Relaxed crystal structures

MgIn4Sn (P-6m2), relaxed in r2SCAN+rVV10:
{"group": "P-6m2", "cell": {"a": 3.33, "c": 15.636}, "sites": [["Mg", "1a", 0, 0, 0], ["In", "2g", 0, 0, 0.3261], ["In", "2h", "1/3", "2/3", 0.1568], ["Sn", "1d", "1/3", "2/3", 0.5]]}

MgHf (P-6m2), relaxed in r2SCAN+rVV10:
{"group": "P-6m2", "cell": {"a": 3.174, "c": 15.357}, "sites": [["Mg", "1a", 0, 0, 0], ["Mg", "2h", "1/3", "2/3", 0.1698], ["Hf", "2g", 0, 0, 0.3393], ["Hf", "1d", "1/3", "2/3", 0.5]]}

Sc4MgCl (P-6m2), relaxed in r2SCAN+rVV10:
{"group": "P-6m2", "cell": {"a": 3.298, "c": 14.368}, "sites": [["Mg", "1a", 0, 0, 0], ["Sc", "2h", "1/3", "2/3", 0.1871], ["Sc", "2g", 0, 0, 0.3607], ["Cl", "1d", "1/3", "2/3", 0.5]]}

NaMg2Zr3 (P-6m2), relaxed in r2SCAN+rVV10:
{"group": "P-6m2", "cell": {"a": 3.205, "c": 16.287}, "sites": [["Na", "1a", 0, 0, 0], ["Mg", "2h", "1/3", "2/3", 0.1812], ["Zr", "2g", 0, 0, 0.3438], ["Zr", "1d", "1/3", "2/3", 0.5]]}

SrSc3Mg2 (P-6m2), relaxed in r2SCAN+rVV10:
{"group": "P-6m2", "cell": {"a": 3.393, "c": 16.525}, "sites": [["Sr", "1a", 0, 0, 0], ["Mg", "2h", "1/3", "2/3", 0.1856], ["Sc", "2g", 0, 0, 0.3464], ["Sc", "1d", "1/3", "2/3", 0.5]]}

CaSc3Mg2 (P-6m2), relaxed in r2SCAN+rVV10:
{"group": "P-6m2", "cell": {"a": 3.361, "c": 16.253}, "sites": [["Ca", "1a", 0, 0, 0], ["Mg", "2h", "1/3", "2/3", 0.1803], ["Sc", "2g", 0, 0, 0.3435], ["Sc", "1d", "1/3", "2/3", 0.5]]}

NaMg4Ti (Pmma), relaxed in r2SCAN+rVV10:
{"group": "Pmma", "cell": {"a": 4.867, "b": 15.562, "c": 3.554}, "sites": [["Na", "2e", 0.25, 0, 0.2495], ["Mg", "4k", 0.25, 0.1835, 0.7495], ["Mg", "4k", 0.25, 0.3477, 0.246], ["Ti", "2f", 0.25, 0.5, 0.7362]]}

NaMg4Al (P-6m2), relaxed in r2SCAN+rVV10:
{"group": "P-6m2", "cell": {"a": 3.168, "c": 15.572}, "sites": [["Na", "1a", 0, 0, 0], ["Mg", "2h", "1/3", "2/3", 0.1859], ["Mg", "2g", 0, 0, 0.3517], ["Al", "1d", "1/3", "2/3", 0.5]]}

Mg2BN2Cl (P-6m2), relaxed in r2SCAN+rVV10:
{"group": "P-6m2", "cell": {"a": 3.445, "c": 8.663}, "sites": [["Cl", "1a", 0, 0, 0], ["Mg", "2g", 0, 0, 0.2686], ["N", "2h", "1/3", "2/3", 0.3455], ["B", "1d", "1/3", "2/3", 0.5]]}

Mg2BN2F (P-6m2), relaxed in r2SCAN+rVV10:
{"group": "P-6m2", "cell": {"a": 3.403, "c": 7.75}, "sites": [["F", "1a", 0, 0, 0], ["Mg", "2g", 0, 0, 0.2411], ["N", "2h", "1/3", "2/3", 0.3275], ["B", "1d", "1/3", "2/3", 0.5]]}

Mg2BN2Br (P-6m2), relaxed in r2SCAN+rVV10:
{"group": "P-6m2", "cell": {"a": 3.487, "c": 8.93}, "sites": [["Br", "1a", 0, 0, 0], ["Mg", "2g", 0, 0, 0.2767], ["N", "2h", "1/3", "2/3", 0.3499], ["B", "1d", "1/3", "2/3", 0.5]]}

Mg2BN2Br (P-6m2), relaxed in r2SCAN:
{"group": "P-6m2", "cell": {"a": 3.501, "c": 8.943}, "sites": [["Br", "1a", 0, 0, 0], ["Mg", "2g", 0, 0, 0.2771], ["N", "2h", "1/3", "2/3", 0.3501], ["B", "1d", "1/3", "2/3", 0.5]]}

NaMg2Hf3 (P-6m2), relaxed in r2SCAN+rVV10:
{"group": "P-6m2", "cell": {"a": 3.186, "c": 16.041}, "sites": [["Na", "1a", 0, 0, 0], ["Mg", "2h", "1/3", "2/3", 0.1833], ["Hf", "2g", 0, 0, 0.3466], ["Hf", "1d", "1/3", "2/3", 0.5]]}

NaScMg2Hf2 (P-6m2), relaxed in r2SCAN+rVV10:
{"group": "P-6m2", "cell": {"a": 3.196, "c": 16.166}, "sites": [["Na", "1a", 0, 0, 0], ["Mg", "2h", "1/3", "2/3", 0.1828], ["Hf", "2g", 0, 0, 0.3444], ["Sc", "1d", "1/3", "2/3", 0.5]]}

NaMg2Hf2Ta (P-6m2), relaxed in r2SCAN:
{"group": "P-6m2", "cell": {"a": 3.149, "c": 15.88}, "sites": [["Na", "1a", 0, 0, 0], ["Mg", "2h", "1/3", "2/3", 0.1843], ["Hf", "2g", 0, 0, 0.3511], ["Ta", "1d", "1/3", "2/3", 0.5]]}

Y4MgI (P-6m2), relaxed in r2SCAN:
{"group": "P-6m2", "cell": {"a": 3.724, "c": 15.75}, "sites": [["Mg", "1a", 0, 0, 0], ["Y", "2h", "1/3", "2/3", 0.1698], ["Y", "2g", 0, 0, 0.3462], ["I", "1d", "1/3", "2/3", 0.5]]}

NaMg2Hf2Zr (P-6m2), relaxed in r2SCAN+rVV10:
{"group": "P-6m2", "cell": {"a": 3.192, "c": 16.129}, "sites": [["Na", "1a", 0, 0, 0], ["Mg", "2h", "1/3", "2/3", 0.1828], ["Hf", "2g", 0, 0, 0.345], ["Zr", "1d", "1/3", "2/3", 0.5]]}

NaMg2HfZr2 (P-6m2), relaxed in r2SCAN+rVV10:
{"group": "P-6m2", "cell": {"a": 3.2, "c": 16.216}, "sites": [["Na", "1a", 0, 0, 0], ["Mg", "2h", "1/3", "2/3", 0.1817], ["Zr", "2g", 0, 0, 0.3456], ["Hf", "1d", "1/3", "2/3", 0.5]]}
